Relaxed point defects in Ba2Ti3O8 (C2/m)

Each is one defect in a periodic cell, named by the atoms that it adds and removes. Nearby atoms may have rearranged, and its site needn't be the most stable one. Unless it was free, the lattice is the bulk crystal's, which may come from another functional.

One interstitial Cu atom (Ba10CuO40Ti15, charge +1), loosely relaxed in r2SCAN:
66
Lattice="-7.98 -3.0911 4.8628 2.7188 -3.0911 9.7548 -6.2262 9.2733 -0.0097" pbc="T T T"
Ti -6.254 9.217 0.028
O -1.309 1.407 0.566
O -5.849 3.027 1.932
Ti -7.165 4.679 2.412
O -5.868 6.169 2.364
Ti -7.081 7.596 2.449
Ti -0.952 1.6 2.495
O -8.377 6.163 2.511
O -2.119 3.099 2.58
O -2.225 0.133 2.957
Ba -4.252 3.066 4.008
Ba -10.482 6.187 4.011
O -6.805 -1.647 4.314
O -0.507 -1.341 4.278
O -6.815 1.628 4.309
O -6.663 4.352 4.301
Ti -1.767 0.038 4.9
Ti -8.023 3.133 4.86
Cu -8.077 0.005 5.206
O -3.059 -1.341 5.438
O -9.308 1.695 5.425
O -9.338 4.389 5.425
O -3.059 1.37 5.471
O -3.075 4.826 5.459
Ba -5.313 0.014 5.716
Ba -11.753 3.081 5.699
Ba -5.555 6.176 5.708
O -7.606 -3.129 6.806
O -1.37 0.015 6.787
O -7.612 3.102 6.809
O -7.559 0.024 7.245
O -7.634 6.163 7.224
Ti -2.693 -1.654 7.3
Ti -2.621 1.709 7.339
Ti -2.689 4.618 7.307
Ti -8.872 4.714 7.311
O -3.924 -3.103 7.351
Ti -8.841 1.473 7.354
O -3.908 3.104 7.413
O -3.959 -0.099 7.837
O -10.194 3.086 7.813
O -3.956 6.106 7.814
Ba 0.064 -0.02 8.83
Ba -5.995 -3.092 8.88
Ba -6.008 3.091 8.913
O -8.401 -1.776 9.184
O -2.228 -1.36 9.172
O -2.268 1.327 9.172
O -8.442 1.782 9.182
O -8.485 4.44 9.16
Ti -3.547 -0.06 9.743
Ti -9.795 3.11 9.722
O -4.886 -1.328 10.321
O -4.821 1.33 10.334
O -11.109 4.396 10.307
O -4.874 4.878 10.338
Ba -1.061 -3.091 10.61
Ba -7.298 0.021 10.593
O -9.375 3.116 11.687
O -3.186 -3.108 12.066
O -9.367 0.018 12.148
Ti -4.433 -4.548 12.179
O -5.715 -3.106 12.224
Ti -4.429 -1.656 12.169
O -5.706 0.042 12.682
O -10.174 1.817 14.068

One interstitial Cu atom (Ba10CuO40Ti15, charge +3), loosely relaxed in r2SCAN:
66
Lattice="-7.98 -3.0911 4.8628 2.7188 -3.0911 9.7548 -6.2262 9.2733 -0.0097" pbc="T T T"
Ti -0.138 -0.046 0.092
O -1.505 1.29 0.525
O -5.753 2.95 1.883
O -5.81 6.18 2.344
Ti -1.153 1.571 2.399
O -2.199 3.168 2.448
Ti -7.144 4.665 2.405
Ti -7.012 7.553 2.441
O -8.336 6.114 2.523
O -2.398 0.324 3.086
Ba -4.177 3.204 4.032
Ba -10.368 6.235 4.135
O -0.549 -1.252 4.263
O -6.617 4.448 4.307
O -6.527 1.78 4.38
O -6.918 -1.484 4.51
Ti -7.867 3.134 4.831
Cu -8.012 0.012 4.871
Ti -1.619 0.242 4.944
O -9.102 1.505 5.225
O -9.335 4.213 5.349
O -3.035 4.936 5.523
O -3.032 1.462 5.559
Ba -11.777 3.033 5.575
O -2.819 -1.207 5.746
Ba -5.2 0.084 5.793
Ba -5.589 6.259 5.769
O -0.874 0.774 6.606
O -7.693 -0.013 6.734
O -7.752 -3.127 6.826
O -7.608 3.026 6.803
O -10.263 5.863 7.179
O -7.72 6.016 7.24
Ti -8.888 1.449 7.35
Ti -2.353 1.959 7.26
Ti -8.851 4.502 7.251
Ti -2.93 -1.958 7.41
O -3.785 3.279 7.443
O -10.191 2.974 7.78
O -3.91 6.254 7.837
O -4.432 -0.77 8.042
Ba -6.017 -3.009 8.769
Ba -0.11 -0.121 8.844
O -2.472 1.199 8.92
Ba -5.944 3.007 8.859
O -8.357 -1.609 8.975
O -8.446 1.639 9.121
O -8.45 4.31 9.127
O -2.292 -1.471 9.153
Ti -3.705 -0.232 9.687
Ti -9.791 3.129 9.751
O -4.816 1.227 10.335
O -4.876 4.788 10.338
O -11.067 4.528 10.364
O -4.913 -1.5 10.536
Ba -1.101 -3.241 10.632
Ba -7.275 -0.081 10.736
O -9.316 3.27 11.737
Ti -4.379 -4.542 12.195
O -3.111 -3.134 12.186
Ti -4.181 -1.568 12.259
O -9.224 0.331 12.348
Ti -10.641 1.682 12.271
O -5.546 0.033 12.695
O -5.6 -3.054 12.758
O -10.137 2 14.167

One interstitial Cu atom (Ba10CuO40Ti15, charge +2, atomic moments summing to 0.9 μB), loosely relaxed in r2SCAN:
66
Lattice="-7.98 -3.0911 4.8628 2.7188 -3.0911 9.7548 -6.2262 9.2733 -0.0097" pbc="T T T"
O -1.342 1.225 0.523
O -5.853 3.072 1.949
O -2.144 3.066 2.407
O -5.749 6.232 2.391
Ti -7.138 4.7 2.538
Ti -6.998 7.618 2.504
O -8.281 6.228 2.617
O -2.157 0.003 2.941
Ba -4.201 3.098 3.981
Ba -10.429 6.173 3.998
O -6.602 -1.857 4.284
O -0.402 -1.282 4.331
O -6.729 1.772 4.254
O -6.589 4.423 4.326
Ti -7.961 -3.058 4.863
Ti -1.759 0.01 4.867
Ti -7.957 3.154 4.936
O -3.1 1.309 5.427
O -9.26 1.789 5.411
O -3.149 4.878 5.43
O -3.039 -1.345 5.465
O -9.24 4.498 5.492
Ba -5.528 -0.008 5.69
Ba -11.502 3.137 5.783
Ba -5.523 6.209 5.767
O -7.56 -3.045 6.803
O -1.356 -0.012 6.822
O -7.559 3.105 6.777
O -7.618 -0.024 7.182
Ti -2.747 1.689 7.244
Ti -8.851 -1.522 7.306
Ti -2.624 -1.513 7.311
Ti -8.874 1.391 7.261
O -7.588 6.232 7.333
O -3.876 -3.048 7.438
O -3.994 3.061 7.353
Ti -8.845 4.848 7.351
O -3.926 -0.022 7.818
O -10.161 3.039 7.839
O -3.873 6.228 7.799
Ba -6.216 3.087 8.833
Ba -5.962 -3.06 8.937
Ba 0.227 0.01 8.92
O -8.455 1.707 9.123
O -8.465 -1.715 9.156
O -2.17 -1.206 9.24
O -2.345 1.558 9.22
O -8.466 4.418 9.191
Ti -9.748 3.038 9.682
Cu -3.509 3.101 9.745
Ti -3.525 -0.006 9.76
O -4.888 -1.201 10.333
O -4.681 1.574 10.309
O -4.667 4.647 10.284
O -10.966 4.437 10.367
Ba -1.026 -3.089 10.598
Ba -7.289 0.034 10.628
O -9.256 2.841 11.649
O -9.437 -0.03 12.003
O -3.135 -3.062 12.116
Ti -10.568 1.516 12.079
Ti -4.481 -4.515 12.187
Ti -4.302 -1.608 12.194
O -5.651 -3.079 12.258
O -5.706 0.229 12.709
O -10.316 1.543 14.058

One interstitial Cl atom (Ba10ClO40Ti15, charge -1), loosely relaxed in r2SCAN:
66
Lattice="-7.98 -3.0911 4.8628 2.7188 -3.0911 9.7548 -6.2262 9.2733 -0.0097" pbc="T T T"
O -1.272 1.402 0.569
Ti -7.193 7.861 2.414
O -2.035 3.13 2.541
O -8.536 6.431 2.452
Ti -7.384 4.984 2.591
O -6.005 6.368 2.573
O -2.172 0.094 2.937
O -8.79 3.707 3.155
Ba -4.267 3.232 3.732
Ba -10.46 6.172 4.003
O -6.732 1.787 4.092
O -6.614 4.39 4.245
O -6.607 -1.823 4.38
O -0.557 -1.251 4.456
Ti -8.078 3.184 4.815
Ti -7.952 -3.02 4.866
Ti -1.716 0.114 4.916
O -3.245 1.416 5.266
O -3.001 4.881 5.31
O -9.119 1.711 5.4
O -9.195 4.47 5.576
O -3.095 -1.293 5.651
Ba -5.536 6.138 5.715
Ba -5.491 0.082 5.751
Ba -11.782 3.951 6.332
O -1.249 0.632 6.682
O -7.516 -3.16 6.817
O -7.42 3.06 6.806
Ti -2.735 1.867 6.999
O -4.054 3.404 7.055
O -7.537 -0.025 7.195
Ti -8.84 -1.374 7.287
Ti -8.751 1.486 7.255
Ti -2.714 4.65 7.292
O -7.584 6.133 7.308
Ti -3.016 -1.919 7.387
Ti -8.557 4.569 7.437
O -10.126 5.716 7.572
O -9.954 2.929 7.824
O -3.936 6.26 7.793
O -4.566 -1.145 8.107
O -3.767 1.124 8.244
Ba 0.343 0.045 8.748
O -2.159 -1.134 8.858
Ba -5.726 2.93 8.966
Ba -6.024 -3.043 9.098
O -8.418 -1.7 9.125
O -8.233 1.683 9.179
O -8.21 4.31 9.27
Ti -3.69 -0.248 9.682
Ti -9.57 2.937 9.747
O -10.887 4.379 10.248
Cl -1.704 1.391 10.312
O -4.881 4.936 10.337
Ba -1.037 -2.937 10.509
O -5.036 -1.28 10.603
O -4.64 1.227 10.672
Ba -7.366 -0.036 10.781
O -2.736 -0.924 11.361
O -9.292 2.96 11.699
Ti -4.357 -4.713 12.102
Ti -4.07 -1.918 12.147
O -2.953 -3.437 12.192
O -5.538 -3.278 12.167
O -9.469 0.149 12.172
O -10.336 1.711 14.049

One interstitial Cl atom (Ba10ClO40Ti15, charge +1), loosely relaxed in r2SCAN:
66
Lattice="-7.98 -3.0911 4.8628 2.7188 -3.0911 9.7548 -6.2262 9.2733 -0.0097" pbc="T T T"
O -1.3 1.38 0.582
Cl -3.47 3.098 1.866
O -5.94 3.114 1.957
Ti -7.083 4.669 2.407
O -5.883 6.124 2.363
Ti -7.198 7.56 2.434
O -8.408 6.182 2.458
O -2.051 3.087 2.726
O -2.125 -0.041 2.891
Ba -10.46 6.151 4.009
O -6.658 -1.751 4.206
O -0.46 -1.362 4.266
O -6.803 1.676 4.251
O -6.824 4.419 4.286
Ba -4.52 3.07 4.495
Ti -1.797 -0.021 4.816
Ti -8.127 3.037 4.757
O -3.08 -1.345 5.42
O -3.055 1.3 5.432
O -3.023 4.857 5.425
O -9.357 1.72 5.484
O -9.308 4.389 5.474
Ba -5.551 -0.087 5.725
Ba -11.771 3.09 5.721
Ba -5.534 6.206 5.672
O -7.416 -2.904 6.743
O -7.463 2.963 6.74
O -1.365 -0.037 6.786
O -7.604 6.206 7.198
Ti -8.648 -1.596 7.28
Ti -2.581 -1.589 7.29
O -7.595 0.005 7.274
Ti -8.665 1.62 7.285
Ti -2.625 1.631 7.299
O -3.885 3.1 7.319
Ti -2.583 4.552 7.282
Ti -8.923 4.792 7.311
O -3.898 -3.078 7.381
O -3.969 0.026 7.787
O -10.089 3.093 7.777
O -3.966 6.218 7.785
Ba 0.315 0.023 8.736
Ba -5.971 -3.127 8.921
Ba -5.934 3.163 8.908
O -2.229 -1.304 9.138
O -2.239 1.355 9.135
O -8.422 4.457 9.129
O -8.404 -1.817 9.159
O -8.342 1.823 9.16
Ti -3.596 0.016 9.661
Ti -9.708 3.081 9.703
O -4.831 -1.322 10.266
O -4.861 1.343 10.291
O -11.019 4.391 10.261
O -4.718 4.879 10.352
Ba -7.268 0.002 10.511
Ba -1.004 -3.055 10.552
O -9.305 3.091 11.657
O -3.115 -3.078 12.04
Ti -4.337 -4.563 12.103
O -5.62 -3.124 12.117
Ti -4.382 -1.662 12.131
O -9.347 -0.006 12.074
O -5.807 -0.062 12.668
O -10.204 1.771 13.99
Ti -5.274 -6.12 14.525

One interstitial Cl atom (Ba10ClO40Ti15, charge +3), loosely relaxed in r2SCAN:
66
Lattice="-7.98 -3.0911 4.8628 2.7188 -3.0911 9.7548 -6.2262 9.2733 -0.0097" pbc="T T T"
O -1.252 1.396 0.707
O -5.837 2.967 1.915
Ti -7.2 4.439 2.386
O -5.802 5.777 2.419
O -8.353 5.989 2.421
Ti -6.945 7.225 2.416
Ti -1.18 1.856 2.559
O -2.207 3.366 2.602
O -2.607 0.628 3.084
Ba -4.291 3.185 4.034
Ba -10.396 6.187 4
O -0.791 -1.374 4.1
O -6.807 -1.65 4.198
O -6.698 1.636 4.181
O -6.743 4.291 4.279
Ti -1.972 0.125 4.793
Ti -7.896 2.947 4.874
O -3.282 5.389 5.403
O -3.143 -1.28 5.485
O -3.201 1.406 5.505
O -9.314 1.777 5.459
O -9.166 4.486 5.551
Ba -11.674 3.073 5.735
Ba -5.889 6.142 5.683
Ba -5.567 0.098 5.809
Cl -6.605 -2.795 6.562
O -1.377 0.162 6.75
O -7.315 2.804 6.705
O -12.933 4.932 7.094
O -3.864 3.253 7.23
Ti -2.69 -1.486 7.336
O -7.681 0.028 7.314
Ti -8.72 1.574 7.261
Ti -2.588 1.695 7.282
Ti -9.007 4.914 7.33
O -7.697 6.304 7.314
O -3.953 -2.991 7.589
O -3.922 0.049 7.815
O -9.981 3.187 7.839
O -4.157 6.214 7.819
Ba 0.318 0.043 8.796
Ba -5.831 3.171 8.908
O -8.437 -1.861 9.092
O -2.096 -1.172 9.149
O -2.27 1.471 9.138
O -8.28 1.806 9.233
O -8.303 4.511 9.209
Ba -6.091 -3.254 9.365
Ti 2.533 -3.007 9.561
Ti -3.475 0.038 9.694
Ti -9.387 3.148 9.659
O -4.752 -1.364 10.224
O -4.854 1.261 10.277
O -11.299 3.783 10.25
Ba -7.234 -0.078 10.487
O -4.686 4.966 10.542
Ba -1.008 -2.942 10.602
O -9.362 3.145 11.668
O -3.168 -3.198 11.923
O -5.664 -3.209 12.013
O -9.34 0.114 12.008
Ti -4.375 -1.674 12.059
Ti -4.343 -4.589 12.178
Ti -10.567 1.509 12.199
O -5.709 -0.169 12.63
O -10.283 1.805 13.969

One interstitial Cl atom (Ba10ClO40Ti15, charge +5), loosely relaxed in r2SCAN:
66
Lattice="-7.98 -3.0911 4.8628 2.7188 -3.0911 9.7548 -6.2262 9.2733 -0.0097" pbc="T T T"
O -1.365 1.428 0.44
Cl -5.164 5.256 1.789
O -5.24 6.816 1.957
O -2.146 3.218 2.292
Ti -7.432 4.271 2.496
O -7.846 6.093 2.464
Ti -7.2 7.84 2.452
O -2.468 -0.511 3.001
Ba -10.08 6.504 3.613
Ba -4.167 2.959 3.854
O -0.856 1.383 4.112
O -6.491 4.244 4.155
O -6.471 -2.183 4.274
O -0.401 -1.286 4.285
O -6.79 1.592 4.252
O -12.581 5.643 4.487
Ti -1.776 -0.107 4.929
Ti -7.769 3.102 5.048
Ba -11.13 3.61 5.031
O -3.031 4.741 5.314
O -3.219 1.245 5.408
O -9.219 1.934 5.426
O -8.821 4.721 5.53
O -3.014 -1.389 5.59
Ba -5.521 -0.158 5.724
Ba -5.618 6.067 5.715
O -7.78 -2.954 6.774
O -1.347 0.141 6.788
O -7.411 3.045 6.85
Ti -2.879 1.643 7.123
Ti -2.706 4.539 7.06
Ti -8.802 -1.249 7.2
O -7.591 0.076 7.206
O -4.011 3.139 7.218
Ti -8.929 1.587 7.26
Ti -2.453 -1.582 7.413
Ti -8.747 4.821 7.389
O -7.441 6.33 7.507
O -3.694 -3.019 7.577
O -10.036 3.235 7.707
O -3.856 6.023 7.77
O -3.932 0.298 7.941
Ba -5.951 -3.33 8.66
Ba 0.243 0.214 8.93
Ba -5.916 2.898 8.939
O -8.478 1.679 9.135
O -2.195 -1.036 9.218
O -8.295 4.351 9.246
Ti -9.602 3.076 9.651
Ti 2.421 -3.078 9.782
Ti -3.846 -0.275 9.847
O -2.37 1.725 10.031
O -4.925 -1.658 10.312
O -11.067 4.3 10.255
O -4.911 4.859 10.256
O -5.11 1.013 10.395
Ba -1.108 -2.975 10.495
Ba -7.505 -0.249 10.592
O -9.338 2.954 11.597
O -3.341 -0.314 11.709
Ti -4.461 -4.813 12.028
O -3.096 -3.38 12.186
Ti -4.295 -2.012 12.253
O -9.505 -0.042 12.296
O -5.621 -3.358 12.356
O -6.098 0.248 12.912

One interstitial Cl atom (Ba10ClO40Ti15, atomic moments summing to 0.9 μB), loosely relaxed in r2SCAN:
66
Lattice="-7.98 -3.0911 4.8628 2.7188 -3.0911 9.7548 -6.2262 9.2733 -0.0097" pbc="T T T"
O -1.243 1.381 0.596
Ti -7.162 7.84 2.406
O -2.074 3.126 2.521
O -5.977 6.324 2.55
O -8.507 6.413 2.459
Ti -7.362 4.968 2.596
O -2.155 0.072 2.949
O -8.768 3.677 3.151
Ba -4.254 3.217 3.835
Ba -10.452 6.179 4.006
O -6.741 1.797 4.117
O -6.619 4.395 4.271
O -6.607 -1.811 4.371
O -0.507 -1.259 4.444
Ti -8.089 3.197 4.827
Ti -7.924 -3.038 4.871
Ti -1.683 0.081 4.915
O -3.192 1.42 5.334
O -9.167 1.752 5.438
O -3.055 4.902 5.363
O -3.05 -1.301 5.621
O -9.196 4.487 5.59
Ba -5.513 0.087 5.72
Ba -5.527 6.143 5.74
Ba -11.76 3.881 6.325
O -1.254 0.533 6.727
O -7.488 -3.186 6.818
O -7.441 3.074 6.838
Ti -2.694 1.794 7.054
O -7.558 -0.014 7.207
O -4.001 3.316 7.212
Ti -2.883 -1.928 7.344
Ti -8.849 -1.375 7.301
Ti -8.776 1.482 7.287
Ti -2.692 4.619 7.308
O -7.576 6.127 7.329
Ti -8.582 4.545 7.459
O -10.121 5.803 7.552
O -3.928 6.271 7.816
O -9.969 2.966 7.851
O -4.56 -1.103 8.039
O -4.066 0.881 8.061
Ba 0.374 0.041 8.818
O -2.178 -1.15 8.9
Ba -5.799 2.924 9.009
Ba -6.038 -3.07 9.082
O -8.415 -1.706 9.142
O -8.295 1.679 9.199
O -8.24 4.324 9.291
Ti -3.689 -0.242 9.723
Cl -1.928 1.653 9.687
Ti -9.606 2.955 9.793
O -10.907 4.4 10.278
O -4.851 4.919 10.337
Ba -1.02 -2.934 10.527
O -4.973 -1.327 10.555
Ba -7.307 -0.037 10.746
O -4.641 1.227 10.651
O -2.733 -0.745 11.407
O -9.293 2.99 11.708
O -9.454 0.137 12.011
Ti -4.369 -4.688 12.136
O -2.942 -3.375 12.196
O -5.518 -3.225 12.212
Ti -4.041 -1.878 12.164
O -10.262 1.726 14.032

One interstitial Cl atom (Ba10ClO40Ti15, charge +2, atomic moments summing to 0.9 μB), loosely relaxed in r2SCAN:
66
Lattice="-7.98 -3.0911 4.8628 2.7188 -3.0911 9.7548 -6.2262 9.2733 -0.0097" pbc="T T T"
O -1.286 1.364 0.587
Cl -3.491 3.053 1.949
O -5.938 3.157 1.989
Ti -7.194 7.608 2.39
Ti -7.084 4.693 2.474
O -8.395 6.23 2.497
O -5.886 6.16 2.466
O -2.03 3.021 2.747
O -2.115 -0.038 2.893
Ba -10.467 6.089 4.015
O -6.652 -1.776 4.217
O -0.351 -1.17 4.282
O -6.804 1.652 4.276
O -6.875 4.425 4.329
Ba -4.59 3.082 4.556
Ti -8.149 2.97 4.783
Ti -1.947 -0.031 4.882
O -3.101 -1.376 5.402
O -3.07 1.322 5.426
O -3.022 4.843 5.436
O -9.363 1.666 5.521
O -9.325 4.332 5.491
Ba -5.512 6.271 5.666
Ba -5.59 -0.106 5.77
Ba -11.785 3.067 5.784
O -7.426 -2.968 6.727
O -1.418 -0.056 6.799
O -7.464 2.895 6.756
Ti -8.672 -1.659 7.226
O -7.58 6.188 7.207
O -3.861 -3.11 7.342
Ti -2.559 -1.632 7.349
Ti -8.675 1.568 7.334
O -3.888 3.088 7.344
Ti -2.588 4.534 7.265
Ti -8.896 4.743 7.294
O -7.604 -0.079 7.378
Ti -2.645 1.622 7.356
O -3.99 0.059 7.825
O -10.067 3.052 7.795
O -3.959 6.181 7.779
Ba 0.292 0.006 8.754
Ba -5.867 -3.117 8.886
Ba -5.951 3.135 8.915
O -2.26 -1.328 9.149
O -8.417 4.437 9.13
O -8.307 -2.028 9.203
O -2.235 1.345 9.168
O -8.336 1.793 9.201
Ti -3.634 0.051 9.712
Ti -9.687 3.076 9.721
O -4.82 -1.322 10.302
O -4.888 1.342 10.341
O -11.004 4.385 10.272
O -4.732 4.859 10.349
Ba -7.279 -0.068 10.526
Ba -1.024 -3.068 10.571
O -9.301 3.085 11.665
Ti -4.322 -4.568 12.107
O -5.625 -3.141 12.146
O -3.126 -3.086 12.055
O -9.358 -0.029 12.078
Ti -4.415 -1.679 12.158
O -5.821 -0.115 12.693
O -10.2 1.742 14.004
Ti -11.453 3.105 14.483

One interstitial Cl atom (Ba10ClO40Ti15, charge +4, atomic moments summing to 0.9 μB), relaxed in r2SCAN:
66
Lattice="-7.98 -3.0911 4.8628 2.7188 -3.0911 9.7548 -6.2262 9.2733 -0.0097" pbc="T T T"
O -1.319 1.263 0.461
O -5.975 3.034 1.906
O -5.896 6.126 2.039
O -2.25 2.791 2.342
O -8.412 6.169 2.328
Ti -7.094 7.536 2.269
Ti -0.83 1.444 2.384
Ti -7.296 4.619 2.379
O -2.208 -0.135 2.87
Ba -4.251 3.2 3.862
Ba -10.331 6.344 3.981
O -6.635 4.548 4.128
O -0.464 -1.484 4.21
O -6.595 -1.774 4.27
O -6.679 1.835 4.327
Ti -1.679 -0.165 4.68
Ti -7.816 3.296 4.975
O -3.105 1.459 5.396
O -3.018 -1.22 5.519
O -9.198 4.579 5.506
O -3.15 4.705 5.643
O -9.073 1.913 5.732
Ba -5.563 0.039 5.77
Ba -5.498 6.107 5.83
Ba -11.413 3.322 5.881
O -7.092 3.814 6.651
O -7.59 -3.133 6.752
O -1.262 0.165 6.808
Ti -2.516 1.507 7.044
Ti -8.539 5.041 7.236
O -7.692 -0.142 7.253
O -3.765 -2.905 7.417
Ti -2.627 -1.435 7.371
Ti -9.124 1.149 7.403
O -1.218 -2.766 7.46
O -3.823 0.13 7.805
O -3.762 6.186 7.782
O -3.844 3.076 7.929
O -10.642 2.36 8.032
Ba -5.955 -3.235 8.821
O -8.699 4.329 8.92
Ba -6.353 3.026 9.015
O -8.43 -1.89 9.106
Ba 0.311 0.162 9.052
O -8.512 1.643 9.139
O -2.142 -1.06 9.263
O -2.436 1.666 9.391
Cl -3.384 2.932 9.459
Ti -9.907 2.918 9.635
Ti -3.731 -0.184 9.805
O -5.015 1.182 10.24
O -4.732 4.764 10.155
O -4.895 -1.472 10.316
O -11.006 4.349 10.357
Ba -1.111 -3.067 10.499
Ba -7.346 -0.164 10.625
O -9.148 2.908 11.572
O -3.146 -3.046 12.126
O -9.39 -0.039 12.144
Ti -10.326 1.63 12.147
Ti -4.448 -4.499 12.185
O -5.65 -3.11 12.345
Ti -4.355 -1.63 12.294
O -5.745 0.094 12.765
O -10.001 1.85 14.101
Ti -5.259 -6.106 14.561

V in place of one Ti atom (Ba10O40Ti14V, charge +1), loosely relaxed in r2SCAN:
65
Lattice="-7.98 -3.0911 4.8628 2.7188 -3.0911 9.7548 -6.2262 9.2733 -0.0097" pbc="T T T"
O -1.101 1.353 0.947
O -5.819 3.031 1.943
Ti -7.112 4.671 2.406
O -5.847 6.03 2.446
O -8.341 6.075 2.352
Ti -7.079 7.595 2.41
O -2.201 3.25 2.559
O -2.439 -0.576 3.035
Ba -10.369 6.219 3.896
Ba -4.315 3.116 4.104
O -0.38 -1.273 4.266
O -6.775 1.74 4.299
O -6.739 4.392 4.305
O -6.718 -1.793 4.353
Ti -1.914 -0.16 4.76
Ti -8.08 3.118 4.752
Ti -14.013 5.994 4.908
O -3.04 1.271 5.35
O -3.014 4.889 5.406
O -3.082 -1.394 5.516
O -9.373 1.826 5.48
O -9.278 4.502 5.471
Ba -5.47 0.002 5.67
Ba -5.517 6.197 5.668
Ba -11.803 3.162 5.766
O -13.451 5.544 6.64
O -1.327 0.018 6.801
O -7.564 3.133 6.821
O -7.567 0.196 7.232
Ti -2.726 4.476 7.201
O -7.552 6.25 7.237
V -8.864 -0.927 7.311
Ti -2.532 1.566 7.274
Ti -8.863 1.895 7.33
O -3.915 3.054 7.274
Ti -8.834 4.877 7.293
Ti -2.59 -1.539 7.389
O -3.841 -3.02 7.483
O -3.906 -0.054 7.814
O -10.135 3.203 7.81
O -3.904 6.134 7.804
O -8.579 -1.757 8.798
Ba -5.991 -3.108 8.85
Ba -5.937 3.121 8.926
Ba 0.281 -0.028 8.965
O -2.197 1.366 9.125
O -2.119 -1.285 9.211
O -8.413 1.838 9.198
O -8.402 4.503 9.168
Ti -3.517 -0.018 9.773
Ti -9.664 3.224 9.83
O -4.791 -1.376 10.318
O -4.808 1.276 10.269
O -11.078 4.451 10.33
O -4.859 4.944 10.313
Ba -7.266 -0.058 10.504
Ba -1.04 -3.083 10.677
O -9.278 3.247 11.656
O -9.376 -0.035 11.95
Ti -4.454 -4.617 12.228
O -3.152 -3.116 12.177
Ti -4.368 -1.701 12.19
O -5.67 -3.124 12.279
O -5.786 0.002 12.67
O -10.094 1.699 13.882

V in place of one Ti atom (Ba10O40Ti14V, charge -1, atomic moments summing to 1.9 μB), loosely relaxed in r2SCAN:
65
Lattice="-7.98 -3.0911 4.8628 2.7188 -3.0911 9.7548 -6.2262 9.2733 -0.0097" pbc="T T T"
O -1.324 1.296 0.549
O -5.8 3.056 1.916
O -5.841 6.166 2.337
Ti -7.085 4.766 2.412
Ti -7.105 7.696 2.429
O -2.169 3.138 2.49
O -8.354 6.162 2.499
O -2.173 -0.079 2.944
Ba -4.223 3.098 4.019
Ba -10.441 6.218 4.007
O -6.694 -1.759 4.292
O -0.425 -1.345 4.303
O -6.659 1.768 4.303
O -6.686 4.43 4.258
Ti -1.722 0.031 4.874
Ti -7.981 3.092 4.861
O -3.07 1.329 5.433
O -9.269 1.77 5.448
O -9.304 4.434 5.414
O -3.046 4.859 5.443
O -3.033 -1.331 5.467
Ba -5.503 -0.016 5.712
Ba -11.732 3.103 5.703
Ba -5.525 6.161 5.723
O -7.537 -3.2 6.775
O -1.316 0.07 6.809
O -7.535 3.203 6.777
O -7.578 0.043 7.232
O -7.608 6.197 7.223
Ti -2.652 -1.668 7.304
V -8.838 -1.518 7.278
Ti -8.875 1.372 7.305
Ti -2.596 1.605 7.302
Ti -2.662 4.546 7.305
Ti -8.847 4.669 7.284
O -3.892 -3.078 7.375
O -3.884 3.095 7.367
O -3.934 0.014 7.815
O -10.173 3.204 7.81
O -3.935 6.132 7.806
Ba -5.979 -3.094 8.883
Ba 0.256 0.007 8.917
Ba -5.976 3.072 8.878
O -8.403 -1.782 9.175
O -2.202 -1.329 9.165
O -2.2 1.339 9.168
O -8.454 1.77 9.155
O -8.399 4.434 9.163
Ti -3.505 -0.01 9.741
Ti -9.727 3.124 9.732
Ti -3.528 6.168 9.736
O -4.819 -1.34 10.319
O -4.81 1.325 10.319
O -11.058 4.433 10.326
O -4.843 4.833 10.311
Ba -1.039 -3.07 10.605
Ba -7.269 0.005 10.574
O -9.299 3.149 11.659
O -3.13 -3.09 12.124
O -9.358 -0.003 12.084
Ti -4.356 -4.537 12.185
Ti -4.41 -1.595 12.187
O -5.633 -3.089 12.269
O -5.699 -0.068 12.687
O -10.162 1.757 14.009

V in place of one Ti atom (Ba10O40Ti14V, atomic moments summing to 0.9 μB), loosely relaxed in r2SCAN:
65
Lattice="-7.98 -3.0911 4.8628 2.7188 -3.0911 9.7548 -6.2262 9.2733 -0.0097" pbc="T T T"
O -1.136 1.368 0.817
O -5.816 3.051 1.932
Ti -7.107 4.671 2.412
O -8.344 6.088 2.39
O -5.85 6.056 2.421
Ti -7.081 7.606 2.414
O -2.192 3.292 2.527
O -2.374 -0.456 3.015
Ba -10.385 6.231 3.908
Ba -4.264 3.111 4.07
O -6.693 -1.788 4.337
O -0.392 -1.3 4.282
O -6.744 1.748 4.294
O -6.715 4.404 4.299
Ti -1.871 -0.115 4.785
Ti -8.056 3.119 4.788
Ti -14.064 6.037 4.899
O -3.066 1.269 5.377
O -9.364 1.848 5.442
O -9.291 4.504 5.443
O -3.039 4.888 5.42
O -3.051 -1.39 5.514
Ba -5.511 0.008 5.703
Ba -5.524 6.192 5.691
Ba -11.795 3.168 5.76
O -7.292 -3.616 6.676
O -1.319 0.044 6.797
O -7.591 3.152 6.8
Ti -2.711 4.474 7.218
O -7.565 6.212 7.244
V -8.866 -1.08 7.305
O -7.565 0.221 7.258
Ti -2.533 1.549 7.276
Ti -8.874 1.694 7.323
O -3.91 3.065 7.294
Ti -8.836 4.771 7.286
Ti -2.608 -1.623 7.38
O -3.851 -3.055 7.472
O -3.901 -0.045 7.814
O -10.131 3.21 7.816
O -3.912 6.161 7.814
Ba -5.993 -3.105 8.874
O -8.545 -1.737 8.925
Ba -5.952 3.096 8.899
Ba 0.281 -0.013 8.973
O -2.193 1.363 9.132
O -2.132 -1.3 9.202
O -8.43 1.84 9.212
O -8.398 4.484 9.177
Ti -3.515 -0.014 9.759
Ti -9.684 3.204 9.789
O -4.788 -1.368 10.317
O -4.803 1.289 10.272
O -11.081 4.452 10.329
O -4.856 4.904 10.305
Ba -7.266 -0.032 10.505
Ba -1.033 -3.081 10.653
O -9.297 3.234 11.656
O -9.379 -0.027 11.962
Ti -4.432 -4.614 12.217
O -3.143 -3.109 12.16
Ti -4.372 -1.69 12.193
O -5.656 -3.106 12.282
O -5.747 0.003 12.669
O -10.124 1.713 13.904
